Relaxed point defects in Ti4S11Sb2 (P3)

Each is one defect in a periodic cell, named by the atoms that it adds and removes. Nearby atoms may have rearranged, and its site needn't be the most stable one. Unless it was free, the lattice is the bulk crystal's, which may come from another functional.

One interstitial S atom (S34Sb6Ti12, charge -2), loosely relaxed in r2SCAN+rVV10:
52
Lattice="-10.1701 -5.8717 0 0 -11.7434 0 -6.7801 0 10.1803" pbc="T T T"
Ti -5.061 -12.646 0.014
Ti -6.696 -9.712 0.004
Ti -8.447 -6.768 0.039
Ti -5.002 -6.837 0.02
Ti -1.661 -6.772 0.009
Ti -3.315 -3.842 0.003
S -8.429 -14.599 1.372
S -10.067 -11.68 1.397
S -6.698 -11.707 1.43
S -3.294 -11.673 1.434
S -8.429 -8.785 1.424
S -5.028 -8.771 1.431
S -1.615 -8.781 1.401
S -6.688 -5.8 1.447
S -5.032 -2.901 1.434
S -1.641 -2.884 1.416
S -10.08 -5.814 1.45
S -3.28 -5.831 1.459
Sb -6.829 -7.988 4.215
Sb -7.379 -4.284 4.2
Sb -10.164 -9.746 4.294
Sb -3.333 -9.478 4.323
Sb -3.19 -1.759 4.327
Sb -10.099 -13.624 4.394
S -5.083 -4.631 5.161
S -8.19 -6.29 5.365
S -4.031 -11.521 5.499
S -8 -9.734 5.47
S -11.282 -7.97 5.6
S -11.524 -15.083 5.742
S -10.867 -11.679 5.672
S -4.843 -8.115 5.706
S -8.141 -2.516 5.757
S -4.669 -2.819 5.974
S -13.478 -13.628 8.74
S -15.216 -10.684 8.718
S -8.452 -10.717 8.727
S -6.73 -7.777 8.735
S -15.215 -16.604 8.76
S -10.113 -13.655 8.778
S -11.838 -10.714 8.766
S -13.49 -7.762 8.811
S -10.111 -7.751 8.774
S -11.829 -4.849 8.756
S -8.457 -4.847 8.754
S -6.709 -1.871 8.769
Ti -16.867 -15.586 10.137
Ti -15.188 -12.706 10.114
Ti -16.841 -9.771 10.107
Ti -10.046 -9.772 10.124
Ti -13.439 -3.892 10.136
Ti -8.411 -0.97 10.169

One interstitial Ti atom (S33Sb6Ti13, charge +4), relaxed in r2SCAN+rVV10:
52
Lattice="-10.1701 -5.8717 0 0 -11.7434 0 -6.7801 0 10.1803" pbc="T T T"
Ti -10.176 -9.787 0.073
S -8.488 -14.709 1.33
S -6.821 -11.722 1.338
S -1.709 -8.83 1.344
S -10.177 -5.895 1.337
S -6.769 -5.862 1.328
S -3.371 -5.859 1.321
S -5.136 -2.95 1.332
S -10.178 -11.775 1.374
S -3.423 -11.735 1.359
S -8.482 -8.812 1.381
S -5.082 -8.777 1.351
S -1.725 -2.933 1.376
Sb -6.693 -3.952 4.012
Sb -10.108 -9.781 4.445
Sb -3.299 -9.803 4.437
Sb -6.723 -7.928 4.439
Sb -3.312 -1.931 4.418
Sb -10.184 -13.684 4.45
S -7.79 -14.039 5.519
S -7.565 -5.698 5.577
S -4.768 -3.76 5.576
S -11.459 -15.229 5.821
S -10.773 -11.761 5.777
S -4.023 -11.769 5.76
S -8.111 -9.328 5.835
S -11.529 -8.254 5.77
S -4.715 -8.247 5.764
Ti -6.802 -3.91 7.12
S -8.464 -4.88 8.65
S -15.298 -16.679 8.664
S -13.588 -13.679 8.677
S -10.198 -13.697 8.707
S -11.913 -10.752 8.691
S -8.524 -10.795 8.688
S -15.316 -10.732 8.672
S -13.573 -7.824 8.698
S -10.158 -7.831 8.682
S -6.791 -7.841 8.686
S -11.873 -4.879 8.662
S -6.813 -2.006 8.675
Ti -13.581 -15.651 9.998
Ti -11.833 -6.832 10.048
Ti -15.298 -12.823 10.112
Ti -11.949 -12.652 10.104
Ti -8.589 -12.72 10.129
Ti -6.828 -9.857 10.067
Ti -10.187 -9.77 10.072
Ti -13.525 -9.724 10.131
Ti -8.484 -6.903 10.119
Ti -15.216 -6.797 10.142
Ti -10.253 -3.873 10.125

One interstitial Sb atom (S33Sb7Ti12, charge +5), loosely relaxed in r2SCAN+rVV10:
52
Lattice="-10.1701 -5.8717 0 0 -11.7434 0 -6.7801 0 10.1803" pbc="T T T"
Ti -8.708 -6.709 0.047
Ti -5.147 -6.735 0.051
S -10.222 -11.691 1.308
S -6.811 -11.698 1.33
S -3.455 -11.684 1.309
S -8.537 -8.786 1.296
S -5.146 -8.762 1.331
S -1.803 -8.745 1.328
S -1.689 -2.877 1.278
S -8.555 -14.606 1.354
S -10.306 -5.771 1.402
S -6.877 -5.836 1.4
S -3.404 -5.778 1.39
S -5.132 -2.842 1.439
Sb -3.522 -2.034 3.297
Sb -9.253 -10.689 3.937
Sb -10.231 -14.1 4.318
S -10.177 -8.414 4.326
Sb -6.799 -3.988 4.385
Sb -3.389 -9.72 4.473
Sb -6.686 -7.794 4.466
S -4.147 -3.69 5.107
S -10.86 -11.896 5.25
S -4.049 -0.378 5.252
S -8.119 -14.137 5.636
S -8.668 -8.86 5.707
S -7.317 -5.835 5.813
S -11.651 -15.305 5.923
S -5.018 -8.685 5.977
Sb -12.77 -7.995 6.433
S -10.239 -13.662 8.646
S -15.288 -10.727 8.623
S -11.952 -10.707 8.621
S -8.557 -10.681 8.646
S -15.364 -16.608 8.723
S -13.599 -13.714 8.709
S -6.844 -7.762 8.67
S -10.277 -7.73 8.673
S -8.572 -4.846 8.653
S -6.828 -1.864 8.665
S -13.676 -7.734 8.754
S -11.96 -4.831 8.78
Ti -8.614 -12.659 10.007
Ti -11.94 -12.61 10.014
Ti -10.24 -9.628 10.04
Ti -6.786 -3.821 9.975
Ti -13.74 -15.622 10.096
Ti -15.338 -12.699 10.055
Ti -13.629 -9.824 10.118
Ti -6.932 -9.696 10.085
Ti -8.553 -6.718 10.073
Ti -10.21 -3.867 10.086

One interstitial Sb atom (S33Sb7Ti12, charge +3), loosely relaxed in r2SCAN+rVV10:
52
Lattice="-10.1701 -5.8717 0 0 -11.7434 0 -6.7801 0 10.1803" pbc="T T T"
Ti -3.417 -3.981 0.001
Ti -1.623 -6.82 0.066
S -8.45 -14.702 1.345
S -3.369 -11.768 1.339
S -1.724 -8.866 1.346
S -5.016 -8.839 1.315
S -10.111 -11.758 1.406
S -6.741 -11.745 1.387
S -8.47 -8.851 1.367
S -10.161 -5.879 1.401
S -6.785 -5.89 1.409
S -3.374 -5.879 1.434
S -5.101 -2.967 1.368
S -1.651 -2.965 1.367
Sb -3.537 -1.78 4.222
Sb -10.186 -13.708 4.275
Sb -10.272 -9.844 4.297
Sb -3.354 -9.721 4.335
Sb -6.649 -7.707 4.311
Sb -6.803 -3.665 4.274
S -10.933 -11.743 5.601
S -4.767 -3.384 5.591
S -11.488 -15.251 5.679
S -8.181 -13.966 5.672
S -4.105 -11.655 5.66
S -11.755 -8.375 5.677
S -4.722 -8.142 5.676
S -7.225 -5.726 5.67
S -8.453 -8.771 5.843
Sb -9.783 -6.693 6.399
S -15.272 -16.673 8.712
S -13.545 -13.734 8.693
S -10.16 -13.743 8.726
S -15.23 -10.789 8.694
S -11.88 -10.808 8.681
S -8.441 -10.816 8.676
S -13.558 -7.821 8.74
S -10.141 -7.805 8.728
S -8.5 -4.951 8.732
S -11.846 -4.932 8.72
S -6.756 -1.994 8.698
S -6.783 -7.82 8.76
Ti -13.603 -15.614 10.08
Ti -8.499 -12.767 10.089
Ti -15.252 -12.729 10.104
Ti -11.853 -12.737 10.1
Ti -10.176 -9.854 10.053
Ti -13.564 -9.843 10.121
Ti -6.803 -9.843 10.13
Ti -15.267 -6.837 10.134
Ti -6.749 -3.866 10.086
Ti -11.96 -6.834 10.167

S in place of one Ti atom (S34Sb6Ti11, charge +2), loosely relaxed in r2SCAN+rVV10:
51
Lattice="-10.1701 -5.8717 0 0 -11.7434 0 -6.7801 0 10.1803" pbc="T T T"
Ti -10.172 -15.567 0.068
Ti -8.54 -12.761 0.081
Ti -4.993 -12.785 0.075
Ti -8.432 -6.983 0.077
Ti -5.156 -6.909 0.095
Ti -3.331 -3.825 0.06
S -8.575 -14.694 1.445
S -6.77 -11.84 1.407
S -10.206 -11.728 1.381
S -3.293 -11.723 1.375
S -8.466 -8.92 1.404
S -5.075 -8.939 1.37
S -1.765 -8.806 1.387
S -6.762 -5.997 1.433
S -10.135 -5.912 1.405
S -3.399 -5.911 1.403
S -1.616 -2.95 1.374
S -4.968 -2.903 1.439
Sb -6.788 -3.849 4.227
Sb -10.192 -13.653 4.291
Sb -3.398 -9.718 4.329
Sb -6.809 -7.809 4.265
Sb -3.389 -1.926 4.287
Sb -10.174 -9.728 4.397
S -8.121 -13.997 5.533
S -4.162 -11.705 5.535
S -7.552 -5.816 5.476
S -11.512 -15.239 5.615
S -10.891 -11.717 5.625
S -11.551 -8.138 5.649
S -4.758 -8.109 5.574
S -4.75 -3.505 5.559
S -8.134 -9.322 5.678
S -15.194 -16.642 8.706
S -13.53 -13.789 8.683
S -15.259 -10.902 8.726
S -11.88 -10.86 8.724
S -8.434 -10.804 8.701
S -10.203 -7.824 8.72
S -11.911 -4.928 8.693
S -8.523 -4.895 8.721
S -6.697 -1.954 8.726
S -10.151 -13.748 8.756
S -13.556 -7.913 8.774
S -6.796 -7.88 8.769
S -13.541 -15.687 9.559
Ti -10.179 -9.837 10.017
Ti -6.79 -3.987 10.035
Ti -8.374 -12.677 10.109
Ti -13.556 -9.87 10.134
Ti -8.577 -6.877 10.128

S in place of one Ti atom (S34Sb6Ti11, charge -1, atomic moments summing to 0.8 μB), loosely relaxed in r2SCAN+rVV10:
51
Lattice="-10.1701 -5.8717 0 0 -11.7434 0 -6.7801 0 10.1803" pbc="T T T"
Ti -10.193 -15.571 0.044
Ti -3.35 -3.83 0.042
Ti -8.559 -12.787 0.067
Ti -4.972 -12.75 0.07
Ti -8.433 -6.991 0.083
Ti -5.163 -6.967 0.089
S -8.558 -14.692 1.418
S -6.767 -11.828 1.404
S -10.209 -11.726 1.382
S -3.303 -11.731 1.384
S -8.47 -8.943 1.38
S -5.072 -8.946 1.377
S -1.754 -8.828 1.376
S -6.765 -6.008 1.432
S -10.138 -5.903 1.404
S -3.395 -5.904 1.406
S -1.619 -2.953 1.362
S -4.984 -2.933 1.397
Sb -10.17 -13.66 4.277
Sb -3.37 -9.698 4.311
Sb -6.801 -7.8 4.264
Sb -6.756 -3.836 4.274
Sb -3.388 -1.943 4.266
Sb -10.147 -9.717 4.366
S -4.114 -11.702 5.533
S -7.504 -5.816 5.526
S -8.14 -14.025 5.597
S -10.863 -11.711 5.608
S -11.555 -8.162 5.646
S -4.76 -8.122 5.595
S -4.754 -3.436 5.647
S -11.52 -15.177 5.657
S -8.14 -9.278 5.702
S -15.202 -16.654 8.713
S -13.535 -13.8 8.71
S -15.263 -10.887 8.694
S -11.885 -10.87 8.711
S -8.432 -10.796 8.696
S -10.216 -7.818 8.717
S -11.914 -4.936 8.7
S -8.543 -4.919 8.698
S -6.712 -1.951 8.714
S -10.152 -13.727 8.752
S -13.57 -7.897 8.771
S -6.811 -7.861 8.759
S -13.543 -15.706 9.578
Ti -10.179 -9.811 10.024
Ti -6.809 -3.991 10.024
Ti -13.581 -9.904 10.106
Ti -8.574 -6.86 10.144
Ti -8.379 -0.955 10.101

S in place of one Sb atom (S34Sb5Ti12, charge +1), loosely relaxed in r2SCAN+rVV10:
51
Lattice="-10.1701 -5.8717 0 0 -11.7434 0 -6.7801 0 10.1803" pbc="T T T"
S -8.451 -14.691 1.386
S -10.17 -11.768 1.381
S -3.387 -11.764 1.365
S -6.77 -11.736 1.402
S -8.48 -8.853 1.371
S -1.711 -8.852 1.358
S -5.061 -8.82 1.354
S -10.17 -5.869 1.404
S -6.773 -5.899 1.388
S -3.388 -5.874 1.4
S -5.095 -2.981 1.383
S -1.671 -2.944 1.369
Sb -10.129 -13.747 4.228
Sb -6.73 -7.769 4.215
Sb -3.461 -1.952 4.217
Sb -3.331 -9.763 4.299
Sb -10.123 -9.748 4.388
S -6.754 -3.88 4.575
S -7.954 -14.18 5.504
S -7.452 -5.652 5.459
S -4.925 -3.575 5.546
S -4.102 -11.751 5.574
S -4.73 -8.149 5.575
S -11.465 -15.226 5.657
S -11.818 -8.506 5.725
S -10.391 -11.821 5.752
S -8.267 -8.864 5.803
S -15.27 -16.674 8.723
S -13.569 -13.73 8.727
S -10.183 -13.712 8.735
S -15.256 -10.785 8.717
S -11.893 -10.812 8.704
S -8.461 -10.777 8.707
S -13.581 -7.831 8.729
S -10.18 -7.841 8.706
S -6.784 -7.83 8.738
S -11.867 -4.902 8.719
S -8.497 -4.93 8.716
S -6.784 -1.978 8.72
Ti -13.575 -15.632 10.129
Ti -15.267 -12.768 10.112
Ti -8.494 -12.756 10.094
Ti -13.595 -9.837 10.123
Ti -10.193 -9.755 10.073
Ti -6.804 -9.834 10.13
Ti -11.889 -6.881 10.09
Ti -10.203 -3.966 10.137
Ti -6.796 -3.886 10.103
Ti -11.861 -12.7 10.151
Ti -15.249 -6.815 10.162
Ti -8.466 -6.821 10.156

Ti in place of one S atom (S32Sb6Ti13, charge +2, atomic moments summing to 1.5 μB), loosely relaxed in r2SCAN+rVV10:
51
Lattice="-10.1701 -5.8717 0 0 -11.7434 0 -6.7801 0 10.1803" pbc="T T T"
S -8.223 -15.071 1.324
S -8.491 -8.836 1.34
S -5.091 -8.84 1.298
S -5.111 -2.802 1.339
S -10.126 -11.909 1.41
S -6.763 -11.768 1.382
S -3.397 -11.75 1.377
S -1.627 -8.922 1.369
S -10.143 -6.054 1.361
S -1.779 -3.089 1.399
S -4.124 -5.824 1.623
Ti -6.145 -4.647 2.056
Sb -10.214 -13.609 4.294
Sb -10.152 -9.636 4.298
Sb -3.361 -9.635 4.314
Sb -3.393 -1.855 4.328
Sb -6.787 -7.558 4.374
Sb -6.768 -3.838 4.706
S -8.139 -13.838 5.624
S -10.834 -11.623 5.587
S -4.12 -11.614 5.557
S -8.071 -9.25 5.564
S -11.521 -8.079 5.623
S -4.742 -8.044 5.617
S -11.542 -15.097 5.707
S -4.683 -3.361 5.815
S -7.49 -5.776 5.925
S -15.325 -16.819 8.587
S -13.561 -13.614 8.554
S -11.887 -10.758 8.614
S -11.856 -5.023 8.605
S -6.904 -2.174 8.648
S -10.222 -13.833 8.714
S -15.298 -10.866 8.729
S -8.484 -10.909 8.683
S -6.694 -8.009 8.699
S -13.618 -7.856 8.693
S -10.081 -7.874 8.682
S -8.567 -5.048 8.839
Ti -13.621 -15.643 9.639
Ti -15.525 -7.123 9.936
Ti -11.803 -7.017 9.926
Ti -11.856 -12.619 10.016
Ti -15.132 -12.734 10.113
Ti -6.765 -10.027 10.122
Ti -10.157 -9.883 10.067
Ti -13.578 -9.82 10.109
Ti -8.226 -7.128 10.066
Ti -8.599 -1.075 10.132
Ti -6.894 -4.129 10.177
Ti -10.252 -3.98 10.162

Ti in place of one S atom (S32Sb6Ti13, charge +4), loosely relaxed in r2SCAN+rVV10:
51
Lattice="-10.1701 -5.8717 0 0 -11.7434 0 -6.7801 0 10.1803" pbc="T T T"
Ti -5.151 -12.7 0.01
Ti -1.587 -6.889 0.079
S -10.374 -5.995 1.31
S -5.151 -3.006 1.343
S -1.735 -2.956 1.332
S -3.427 -11.784 1.389
S -10.142 -11.629 1.417
S -1.63 -8.84 1.438
S -5.005 -8.743 1.381
S -8.293 -8.322 1.382
S -3.458 -5.905 1.396
S -6.824 -11.665 1.46
S -8.337 -15.304 1.629
Ti -8.276 -5.892 2.152
S -7.2 -5.936 4.18
Sb -6.545 -3.31 4.328
Sb -6.554 -8.508 4.364
Sb -3.257 -1.982 4.372
Sb -10.134 -13.68 4.502
Sb -10.049 -9.799 4.543
Sb -3.208 -9.764 4.473
S -4.019 -11.768 5.639
S -11.414 -8.141 5.705
S -11.39 -15.286 5.839
S -10.792 -11.742 5.842
S -4.665 -8.255 5.817
S -4.651 -3.476 5.792
S -8.175 -2.551 5.906
S -8.175 -9.108 6.027
S -15.302 -16.538 8.59
S -13.471 -7.837 8.617
S -6.91 -1.997 8.579
S -10.327 -13.746 8.679
S -8.474 -10.769 8.725
S -10.022 -7.847 8.697
S -11.935 -4.975 8.726
S -8.494 -4.929 8.712
S -13.663 -13.645 8.768
S -11.875 -10.748 8.768
S -15.221 -10.648 8.759
S -6.724 -7.833 8.857
Ti -15.307 -6.873 9.643
Ti -13.606 -15.613 9.993
Ti -8.641 -12.801 9.975
Ti -11.605 -6.933 9.988
Ti -6.97 -3.886 10.047
Ti -15.223 -12.432 10.115
Ti -10.267 -3.947 10.126
Ti -10.178 -9.869 10.154
Ti -6.804 -9.815 10.156
Ti -13.49 -9.632 10.178

Ti in place of one S atom (S32Sb6Ti13, charge +5, atomic moments summing to 0.7 μB), loosely relaxed in r2SCAN+rVV10:
51
Lattice="-10.1701 -5.8717 0 0 -11.7434 0 -6.7801 0 10.1803" pbc="T T T"
Ti -5.147 -12.671 0.019
Ti -1.576 -6.904 0.087
S -10.36 -6.014 1.286
S -5.139 -2.967 1.345
S -1.74 -2.954 1.322
S -3.398 -11.764 1.379
S -10.128 -11.621 1.416
S -6.81 -11.649 1.44
S -1.627 -8.838 1.441
S -5.002 -8.728 1.35
S -8.308 -8.332 1.378
S -3.449 -5.901 1.378
S -8.303 -15.342 1.63
Ti -8.289 -5.949 2.237
S -7.265 -5.944 4.262
Sb -6.551 -3.31 4.319
Sb -6.563 -8.546 4.382
Sb -3.255 -1.985 4.397
Sb -10.146 -13.687 4.494
Sb -10.069 -9.826 4.544
Sb -3.219 -9.78 4.486
S -4.033 -11.777 5.658
S -11.417 -8.16 5.738
S -4.665 -8.262 5.818
S -4.652 -3.495 5.78
S -11.412 -15.275 5.861
S -10.779 -11.764 5.888
S -8.194 -2.58 5.896
S -8.2 -9.122 6.036
S -6.925 -2.019 8.543
S -13.492 -7.802 8.617
S -15.259 -16.574 8.655
S -10.32 -13.727 8.667
S -13.63 -13.6 8.74
S -8.456 -10.761 8.718
S -11.874 -10.724 8.747
S -15.237 -10.628 8.745
S -9.987 -7.838 8.672
S -11.943 -4.95 8.732
S -8.509 -4.932 8.7
S -6.7 -7.838 8.868
Ti -15.392 -6.938 9.633
Ti -13.562 -15.509 9.975
Ti -8.67 -12.789 9.974
Ti -11.575 -6.927 9.958
Ti -6.991 -3.912 10.034
Ti -15.236 -12.398 10.099
Ti -10.157 -9.858 10.13
Ti -13.466 -9.623 10.141
Ti -10.255 -3.93 10.115
Ti -6.791 -9.827 10.168

Ti in place of one Sb atom (S33Sb5Ti13, charge +1), loosely relaxed in r2SCAN+rVV10:
51
Lattice="-10.1701 -5.8717 0 0 -11.7434 0 -6.7801 0 10.1803" pbc="T T T"
Ti -8.461 -12.707 0.025
Ti -5.112 -12.683 0.014
Ti -0.041 -9.841 0.005
Ti -1.679 -6.863 0.036
Ti -3.383 -3.954 0.008
Ti -8.509 -6.85 0.064
S -10.176 -11.741 1.449
S -3.396 -11.736 1.404
S -8.481 -8.826 1.44
S -5.07 -8.817 1.414
S -1.71 -8.825 1.424
S -1.686 -2.951 1.424
S -8.44 -14.726 1.512
S -6.779 -11.729 1.469
S -10.198 -5.888 1.472
S -3.386 -5.876 1.465
S -6.765 -5.839 1.504
S -5.123 -2.95 1.485
Ti -6.767 -3.916 3.556
Sb -10.256 -13.674 4.225
Sb -6.744 -7.928 4.227
Sb -3.318 -1.886 4.193
Sb -3.334 -9.798 4.443
Sb -10.11 -9.758 4.531
S -7.889 -14.11 4.83
S -7.541 -5.665 4.836
S -4.871 -3.698 4.845
S -4.722 -8.121 5.628
S -11.427 -15.248 5.72
S -4.123 -11.808 5.656
S -10.599 -11.816 5.785
S -11.708 -8.356 5.767
S -8.159 -9.096 5.86
S -15.269 -16.659 8.798
S -13.586 -13.706 8.793
S -10.215 -13.726 8.807
S -15.262 -10.787 8.778
S -11.899 -10.775 8.756
S -8.47 -10.776 8.767
S -6.764 -7.85 8.83
S -13.583 -7.797 8.819
S -10.17 -7.815 8.769
S -11.875 -4.898 8.782
S -8.491 -4.91 8.764
S -6.786 -1.958 8.768
Ti -8.491 -1.008 10.145
Ti -13.579 -15.656 10.152
Ti -13.579 -9.772 10.178
Ti -10.203 -9.793 10.154
Ti -11.813 -6.857 10.156
Ti -6.803 -3.918 10.167

Sb in place of one S atom (S32Sb7Ti12, charge -1), relaxed in r2SCAN+rVV10:
51
Lattice="-10.1701 -5.8717 0 0 -11.7434 0 -6.7801 0 10.1803" pbc="T T T"
Ti -1.723 -6.699 0.022
S -8.466 -14.585 1.294
S -10.125 -11.664 1.349
S -1.643 -8.724 1.302
S -6.76 -11.657 1.376
S -3.363 -11.639 1.36
S -8.447 -8.718 1.382
S -5.058 -8.73 1.361
S -6.768 -5.767 1.377
S -3.387 -5.762 1.422
S -10.147 -5.734 1.354
S -5.096 -2.841 1.379
S -1.663 -2.824 1.371
Sb -10.219 -10.027 4.217
Sb -10.124 -13.898 4.261
Sb -3.296 -9.941 4.25
Sb -3.36 -2.158 4.253
Sb -6.756 -8.24 4.371
Sb -6.829 -4.177 4.741
S -8.055 -10.075 5.404
S -11.051 -11.975 5.47
S -4.057 -11.913 5.497
S -11.42 -15.506 5.585
S -11.489 -8.395 5.592
S -4.715 -8.497 5.676
S -8.171 -14.15 5.761
S -4.702 -3.618 5.761
Sb -7.843 -6.445 6.334
S -6.806 -7.62 8.593
S -15.249 -16.554 8.658
S -13.547 -13.588 8.684
S -10.179 -13.606 8.708
S -11.872 -10.667 8.685
S -8.502 -10.676 8.664
S -15.262 -10.644 8.699
S -13.566 -7.726 8.707
S -10.178 -7.691 8.72
S -11.86 -4.796 8.72
S -8.493 -4.757 8.741
S -6.775 -1.846 8.712
Ti -6.79 -9.736 10.022
Ti -13.583 -15.568 10.074
Ti -15.184 -12.616 10.071
Ti -11.837 -12.603 10.131
Ti -8.447 -12.629 10.089
Ti -13.547 -9.686 10.109
Ti -10.174 -9.673 10.072
Ti -15.23 -6.752 10.137
Ti -11.863 -6.754 10.115
Ti -6.766 -3.803 10.114
Ti -10.207 -3.777 10.156

Sb in place of one Ti atom (S33Sb7Ti11, charge +1), loosely relaxed in r2SCAN+rVV10:
51
Lattice="-10.1701 -5.8717 0 0 -11.7434 0 -6.7801 0 10.1803" pbc="T T T"
S -8.39 -14.653 1.383
S -6.772 -11.755 1.398
S -10.168 -11.721 1.377
S -3.398 -11.742 1.372
S -8.475 -8.821 1.379
S -5.115 -8.828 1.375
S -1.778 -8.784 1.402
S -10.189 -5.992 1.403
S -6.783 -5.86 1.351
S -3.424 -5.887 1.408
S -5.069 -2.95 1.374
S -1.701 -2.991 1.375
Sb -10.148 -13.645 4.334
Sb -3.35 -9.746 4.349
Sb -6.774 -7.801 4.305
Sb -6.74 -3.863 4.345
Sb -3.369 -1.932 4.326
Sb -10.123 -9.754 4.371
S -4.081 -11.717 5.634
S -11.492 -8.144 5.637
S -4.703 -8.118 5.598
S -7.492 -5.838 5.597
S -11.484 -15.227 5.663
S -8.108 -14.034 5.653
S -10.846 -11.711 5.673
S -8.092 -9.338 5.694
S -4.698 -3.501 5.673
S -15.216 -16.691 8.667
S -13.572 -13.688 8.697
S -10.23 -13.735 8.698
S -15.282 -10.756 8.697
S -11.899 -10.784 8.689
S -8.566 -10.839 8.697
S -13.563 -7.872 8.695
S -10.175 -7.822 8.71
S -6.798 -7.767 8.72
S -11.853 -4.935 8.683
S -8.49 -4.893 8.696
S -6.798 -1.955 8.701
Ti -11.898 -12.767 10.148
Ti -15.193 -12.666 10.113
Ti -10.278 -9.87 10.071
Ti -13.582 -9.773 10.115
Ti -15.237 -6.947 10.113
Ti -11.815 -6.879 10.117
Ti -8.509 -6.814 10.139
Ti -13.522 -3.988 10.055
Ti -6.814 -3.963 10.092
Ti -10.19 -3.911 10.11
Ti -8.503 -1.074 10.108
Sb -6.794 -9.812 10.161

Sb in place of one Ti atom (S33Sb7Ti11, charge -1), loosely relaxed in r2SCAN+rVV10:
51
Lattice="-10.1701 -5.8717 0 0 -11.7434 0 -6.7801 0 10.1803" pbc="T T T"
S -8.598 -14.625 1.403
S -10.184 -11.718 1.376
S -6.788 -11.739 1.412
S -3.363 -11.727 1.385
S -8.491 -8.866 1.378
S -5.075 -8.854 1.369
S -1.747 -8.824 1.381
S -6.784 -6.003 1.404
S -10.185 -5.89 1.429
S -3.381 -5.892 1.409
S -4.992 -2.889 1.39
S -1.668 -2.943 1.375
Sb -6.741 -3.88 4.246
Sb -10.198 -13.679 4.308
Sb -6.771 -7.863 4.281
Sb -3.369 -1.939 4.274
Sb -10.121 -9.77 4.36
Sb -3.341 -9.754 4.358
S -7.489 -5.857 5.511
S -8.116 -14.056 5.568
S -4.064 -11.742 5.622
S -11.516 -8.18 5.626
S -4.743 -8.176 5.631
S -4.723 -3.499 5.61
S -11.511 -15.199 5.727
S -10.836 -11.73 5.673
S -8.129 -9.317 5.729
S -15.397 -16.729 8.705
S -10.178 -13.713 8.727
S -13.541 -13.577 8.708
S -15.276 -10.76 8.702
S -8.505 -10.799 8.716
S -11.89 -10.75 8.7
S -10.15 -7.852 8.709
S -13.582 -7.842 8.725
S -6.792 -7.845 8.729
S -11.748 -4.979 8.711
S -8.466 -4.924 8.697
S -6.815 -1.964 8.719
Sb -13.594 -15.68 10.114
Ti -15.258 -12.699 10.095
Ti -13.574 -9.786 10.133
Ti -10.193 -9.805 10.081
Ti -6.854 -9.818 10.145
Ti -11.836 -6.91 10.105
Ti -6.808 -3.954 10.085
Ti -10.132 -3.935 10.142
Ti -8.485 -1.014 10.12
Ti -11.842 -12.658 10.165
Ti -15.316 -6.912 10.167
Ti -8.472 -6.865 10.154
